Relaxed structures: P-4m2 AlInP2(112) [zincblende (110)] on I-4 BAsO4(100)

2 cells of AlInP2(112) on 3 of BAsO4(100), with [11-1] along [011]; the film is strained by +4.0% and −3.8% in the plane and +0.3% along its normal. The learned potential PET-MAD placed the film on the substrate, for up to three pairs of terminations. DFT then relaxed up to 6 Å on each side of the interface, with the rest of the substrate held and the rest of the film rigid, and the same atoms of each slab alone.

The interface (18 Al, 27 As, 27 B, 18 In, 108 O and 36 P atoms), relaxed in r2SCAN+rVV10:
234
Lattice="4.4472 6.8046 0 -8.8945 6.8046 0 0 0 51.84" pbc="T T F"
O -1.49 4.058 6.575
O -5.938 10.863 6.575
O -1.49 10.863 6.575
O -3.524 5.933 7.266
O 0.923 5.933 7.266
O -3.524 12.737 7.266
As -2.167 4.945 7.714
As 2.28 4.945 7.714
As -2.167 11.75 7.714
B -4.31 6.535 8.21
B 0.138 6.535 8.21
B -4.31 13.34 8.21
O -5.6 6.198 8.459
O -1.153 6.198 8.459
O 3.295 6.198 8.459
O -8.195 7.59 8.918
O -3.748 7.59 8.918
O 0.7 7.59 8.918
O -2.9 4.258 9.114
O 1.547 4.258 9.114
O -2.9 11.063 9.114
O -1.248 2.603 9.395
O -5.695 9.407 9.395
O -1.248 9.407 9.395
As -0.03 1.728 10.146
B -2.234 3.441 10.098
B 2.213 3.441 10.098
As -4.477 8.532 10.146
As -0.03 8.532 10.146
B -2.234 10.245 10.098
O -3.239 2.638 10.829
O 1.208 2.638 10.829
O -3.239 9.442 10.829
O -1.5 4.206 11.122
O -5.947 11.011 11.122
O -1.5 11.011 11.122
O -0.732 0.8 11.364
O -5.18 7.605 11.364
O -0.732 7.605 11.364
O -3.455 6.006 11.629
O 0.993 6.006 11.629
O -3.455 12.811 11.629
B 0 0 12.356
As -6.671 5.103 12.356
As -2.224 5.103 12.356
As 2.224 5.103 12.356
B -4.447 6.805 12.356
B 0 6.805 12.356
O -5.439 6.006 13.09
O -0.992 6.006 13.09
O 3.455 6.006 13.09
O -8.161 7.603 13.348
O -3.714 7.603 13.348
O 0.734 7.603 13.348
O -2.957 4.2 13.588
O 1.49 4.201 13.588
O -2.957 11.005 13.588
O -1.232 2.604 13.846
O -5.679 9.409 13.846
O -1.232 9.409 13.846
As 0 1.701 14.58
B -2.224 3.402 14.58
B 2.224 3.402 14.58
As -4.447 8.506 14.58
As 0 8.506 14.58
B -2.224 10.207 14.58
O -3.216 2.604 15.313
O 1.232 2.604 15.313
O -3.216 9.409 15.313
O -1.49 4.2 15.572
O -5.937 11.005 15.572
O -1.49 11.005 15.572
O -0.734 0.798 15.811
O -5.181 7.603 15.811
O -0.734 7.603 15.811
O -3.455 6.006 16.07
O 0.992 6.006 16.07
O -3.455 12.811 16.07
B 0 0 16.803
As -6.671 5.103 16.803
As -2.224 5.103 16.803
As 2.224 5.103 16.803
B -4.447 6.805 16.803
B 0 6.805 16.803
O -5.439 6.006 17.537
O -0.992 6.006 17.537
O 3.455 6.006 17.537
O -8.161 7.603 17.795
O -3.714 7.603 17.795
O 0.734 7.603 17.795
O -2.957 4.2 18.035
O 1.49 4.201 18.035
O -2.957 11.005 18.035
O -1.232 2.604 18.293
O -5.679 9.409 18.293
O -1.232 9.409 18.293
As 0 1.701 19.027
B -2.224 3.402 19.027
B 2.224 3.402 19.027
As -4.447 8.506 19.027
As 0 8.506 19.027
B -2.224 10.207 19.027
O -3.216 2.604 19.761
O 1.232 2.604 19.761
O -3.216 9.409 19.761
O -1.49 4.2 20.019
O -5.937 11.005 20.019
O -1.49 11.005 20.019
O -0.734 0.798 20.259
O -5.181 7.603 20.259
O -0.734 7.603 20.259
O -3.455 6.006 20.517
O 0.992 6.006 20.517
O -3.455 12.811 20.517
B 0.012 0.018 21.239
As -2.233 5.103 21.244
As 2.242 5.124 21.24
B -4.47 6.782 21.247
B -0.003 6.794 21.244
As -2.246 11.877 21.259
O -5.462 5.982 21.967
O -0.998 5.997 21.97
O 3.469 6.024 21.977
O -8.164 7.693 22.174
O -3.752 7.556 22.267
O 0.743 7.567 22.253
O -2.958 10.922 22.446
O 1.53 4.235 22.481
O -2.988 4.255 22.498
O -1.215 2.743 22.716
O -1.272 9.277 22.784
O -5.714 9.356 22.773
As 0.012 1.798 23.391
B 2.235 3.423 23.488
B -2.246 3.458 23.485
As -4.482 8.455 23.489
As 0.029 8.483 23.472
B -2.24 10.16 23.517
O -3.21 2.595 24.187
O 1.192 2.686 24.202
O -3.274 9.356 24.217
O -1.584 4.247 24.522
O -1.57 10.921 24.483
O -5.903 11.004 24.456
O -0.78 0.887 24.581
O -7.647 6.414 24.735
O -5.204 7.545 24.736
O -0.576 7.504 24.746
B -4.408 13.474 25.122
O 1.223 6.034 25.246
O -3.319 6.233 25.178
B -4.671 6.462 25.434
B -0.053 6.461 25.483
As -2.306 5.007 25.865
As 2.488 5.003 25.855
As -2.426 11.548 25.913
O 3.809 6.003 26.166
O -5.403 5.734 26.289
O -0.906 5.882 26.395
O -2.975 4.101 27.038
O -1.875 10.022 27.035
O 2.344 3.963 27.123
P 2.125 6.849 28.601
P -4.191 7.257 28.648
P -1.5 10.033 28.59
P -0.177 3.71 28.805
Al 2.021 4.477 28.894
In -3.945 4.769 28.953
In -0.201 1.241 29.114
Al -2.106 7.843 29.347
P -5.43 10.244 30.53
In -3.065 11.182 30.486
Al -5.304 7.825 30.681
P -7.517 6.955 30.768
In 1.327 7.802 30.79
Al -0.9 4.257 30.928
P -0.916 6.692 30.922
P -3.133 3.561 31.008
In 2.537 4.402 32.731
P -4.347 6.834 32.675
Al 0.272 0.925 32.787
P 0.239 3.344 32.78
P -2.076 10.42 32.792
Al -4.3 4.404 32.859
P 2.49 6.969 32.889
In -2.054 7.863 32.876
P -3.186 3.403 34.724
P -7.633 6.805 34.724
In -0.878 4.396 34.802
In -5.325 7.798 34.802
Al 1.336 7.775 34.82
Al -3.111 11.178 34.82
P -0.871 6.962 34.9
P -5.318 10.364 34.9
P 2.38 6.814 36.736
P -2.068 10.217 36.736
In 0.24 1.003 36.815
In -4.207 4.405 36.815
Al 2.454 4.383 36.833
Al -1.993 7.785 36.833
P 0.247 3.569 36.912
P -4.2 6.972 36.912
P -0.95 6.824 38.748
P -5.397 10.226 38.748
Al -0.875 4.392 38.845
Al -5.322 7.794 38.845
In 1.358 7.817 38.827
In -3.089 11.22 38.827
P -3.082 3.579 38.924
P -7.529 6.981 38.924
Al 0.24 1.012 40.837
P 0.143 3.447 40.781
Al -4.207 4.414 40.837
In 2.453 4.45 40.8
P -4.304 6.849 40.781
In -1.994 7.852 40.8
P 2.468 7.015 40.957
P -1.98 10.418 40.957
P -3.154 3.434 42.757
P -7.601 6.836 42.757
In -0.852 4.434 42.94
P -0.869 7.009 42.92
In -5.3 7.836 42.94
Al 1.332 7.813 42.927
P -5.316 10.411 42.92
Al -3.115 11.215 42.927
Al 2.161 4.712 44.419
Al -2.286 8.114 44.419
In -0.058 1.271 44.467
In -4.505 4.673 44.467
P 2.196 6.986 44.978
P -2.251 10.389 44.978
P 0.217 3.679 45.151
P -4.23 7.082 45.151

The strained slab of P-4m2 AlInP2(112) [zincblende (110)] alone (18 Al, 18 In and 36 P atoms), relaxed in r2SCAN+rVV10:
72
Lattice="4.4472 6.8046 0 -8.8945 6.8046 0 0 0 30.24" pbc="T T F"
P 2.285 6.774 6.793
P -2.162 10.176 6.793
P 0.003 3.703 6.931
P -4.445 7.104 6.931
In -0.096 1.232 7.427
In -4.543 4.634 7.427
Al 2.076 4.557 7.528
Al -2.372 7.959 7.528
Al -0.925 4.325 9.022
P -1.006 6.756 9
Al -5.372 7.727 9.022
In 1.304 7.755 8.952
P -5.453 10.159 9.001
In -3.143 11.158 8.952
P -3.133 3.52 9.181
P -7.58 6.922 9.181
P 0.113 3.377 10.985
P -4.335 6.78 10.985
Al 0.18 0.945 11.114
Al -4.267 4.348 11.114
In 2.419 4.401 11.103
P 2.4 6.968 11.142
In -2.028 7.804 11.103
P -2.047 10.37 11.142
P -3.217 3.378 13.011
P -7.665 6.78 13.011
In -0.909 4.372 13.09
In -5.357 7.774 13.09
Al 1.305 7.751 13.108
Al -3.142 11.153 13.108
P -0.903 6.938 13.187
P -5.35 10.34 13.187
P 2.348 6.79 15.023
P -2.099 10.192 15.023
In 0.209 0.979 15.102
In -4.239 4.381 15.102
Al 2.423 4.358 15.12
Al -2.024 7.76 15.12
P 0.216 3.545 15.199
P -4.232 6.947 15.199
P -0.981 6.8 17.035
P -5.428 10.202 17.035
Al -0.906 4.368 17.132
Al -5.354 7.77 17.132
In 1.327 7.793 17.114
In -3.121 11.195 17.114
P -3.114 3.554 17.211
P -7.561 6.957 17.211
Al 0.209 0.988 19.124
P 0.112 3.423 19.069
Al -4.239 4.39 19.124
In 2.421 4.426 19.088
P -4.335 6.825 19.069
In -2.026 7.828 19.088
P 2.436 6.991 19.245
P -2.011 10.393 19.245
P -3.185 3.41 21.044
P -7.633 6.812 21.044
In -0.884 4.41 21.227
P -0.901 6.984 21.208
In -5.331 7.812 21.227
Al 1.301 7.789 21.215
P -5.348 10.387 21.208
Al -3.146 11.191 21.215
Al 2.129 4.687 22.706
Al -2.318 8.089 22.706
In -0.09 1.247 22.755
In -4.537 4.649 22.755
P 2.165 6.962 23.265
P -2.282 10.364 23.265
P 0.186 3.655 23.438
P -4.261 7.057 23.438
